Relaxed structures: R-3m KLaS2(0001) on P63/mmc BN(0001)

2 cells of KLaS2(0001) on 6 of BN(0001), with [11-20] along [1-100]; the film is strained by +1.5% and +1.5% in the plane and −1.2% along its normal. The learned potential PET-MAD placed the film on the substrate, for up to three pairs of terminations. DFT then relaxed up to 6 Å on each side of the interface, with the rest of the substrate held and the rest of the film rigid, and the same atoms of each slab alone.

The interface (36 B, 6 K, 6 La, 36 N and 12 S atoms), relaxed in r2SCAN+rVV10:
96
Lattice="0 4.3341 0 -7.5069 0 0 0 0 53.76" pbc="T T F"
N -6.239 0.723 6.887
N -3.737 0.723 6.887
N -1.235 0.723 6.887
B -7.49 1.445 6.887
B -4.988 1.445 6.887
B -2.486 1.445 6.887
N -7.49 2.89 6.887
N -4.988 2.89 6.887
N -2.486 2.89 6.887
B -6.239 3.612 6.887
B -3.737 3.612 6.887
B -1.234 3.612 6.887
B -6.265 0.713 10.21
B -3.763 0.713 10.21
B -1.261 0.713 10.21
N -5.014 1.436 10.21
N -2.512 1.436 10.21
N -0.01 1.436 10.21
B -5.014 2.88 10.21
B -2.512 2.88 10.21
B -0.01 2.88 10.21
N -6.266 3.603 10.21
N -3.763 3.603 10.21
N -1.261 3.603 10.21
N -6.256 0.722 13.579
N -3.753 0.722 13.579
N -1.251 0.722 13.579
B -5.005 1.445 13.579
B -2.502 1.445 13.579
B 0 1.445 13.579
N -5.005 2.889 13.579
N -2.502 2.889 13.579
N 0 2.889 13.579
B -6.256 3.612 13.579
B -3.753 3.612 13.579
B -1.251 3.612 13.579
B -6.256 0.722 16.814
B -3.753 0.722 16.814
B -1.251 0.722 16.814
N -5.005 1.445 16.814
N -2.502 1.445 16.814
N 0 1.445 16.814
B -5.005 2.889 16.814
B -2.502 2.889 16.814
B 0 2.889 16.814
N -6.256 3.612 16.814
N -3.753 3.612 16.814
N -1.251 3.612 16.814
N -6.266 0.743 20.101
N -3.765 0.743 20.102
N -1.262 0.741 20.102
B -5.016 1.466 20.102
B -2.512 1.463 20.102
B -0.011 1.464 20.103
N -5.015 2.91 20.102
N -2.513 2.908 20.102
N -0.01 2.908 20.101
B -6.267 3.632 20.104
B -3.763 3.632 20.102
B -1.261 3.63 20.104
B -6.285 0.748 23.414
B -3.778 0.749 23.374
B -1.272 0.748 23.418
N -5.029 1.472 23.396
N -2.529 1.473 23.397
N -0.025 1.472 23.416
B -5.036 2.919 23.378
B -2.52 2.919 23.378
B -0.025 2.915 23.425
N -6.281 3.639 23.4
N -3.778 3.637 23.377
N -1.275 3.639 23.401
K -3.793 2.296 26.26
S -2.531 0.132 27.913
S -6.225 2.299 27.985
La -1.217 2.3 29.405
La -5.027 0.132 29.504
S -0.028 0.133 30.961
S -3.72 2.3 30.969
K -2.501 0.133 33.038
K -6.254 2.3 33.038
S -5.003 0.133 35.116
S -1.25 2.3 35.116
La -7.505 0.133 36.625
La -3.751 2.3 36.625
S -2.501 0.133 38.135
S -6.254 2.3 38.135
K -5.003 0.133 40.212
K -1.25 2.3 40.212
S -3.786 2.301 42.246
S -7.47 0.133 42.254
La -2.476 0.132 43.71
La -6.278 2.296 43.815
S -1.281 2.301 45.23
S -4.955 0.132 45.311
K -3.713 2.296 47.024

The strained slab of R-3m KLaS2(0001) alone (6 K, 6 La and 12 S atoms), relaxed in r2SCAN+rVV10:
24
Lattice="0 4.3341 0 -7.5069 0 0 0 0 34.56" pbc="T T F"
K -3.809 2.3 6.884
S -2.566 0.134 8.594
S -6.238 2.304 8.676
La -1.24 2.298 10.087
La -5.043 0.132 10.198
S -0.051 0.13 11.645
S -3.735 2.3 11.658
K -2.518 0.132 13.69
K -6.272 2.299 13.69
S -5.021 0.133 15.768
S -1.267 2.3 15.768
La -0.015 0.132 17.277
La -3.769 2.299 17.277
S -2.518 0.132 18.787
S -6.271 2.299 18.787
K -5.02 0.132 20.865
K -1.267 2.299 20.865
S -7.487 0.132 22.906
S -3.803 2.3 22.898
La -2.494 0.131 24.362
La -6.295 2.295 24.467
S -1.298 2.3 25.882
S -4.972 0.131 25.963
K -3.73 2.295 27.676
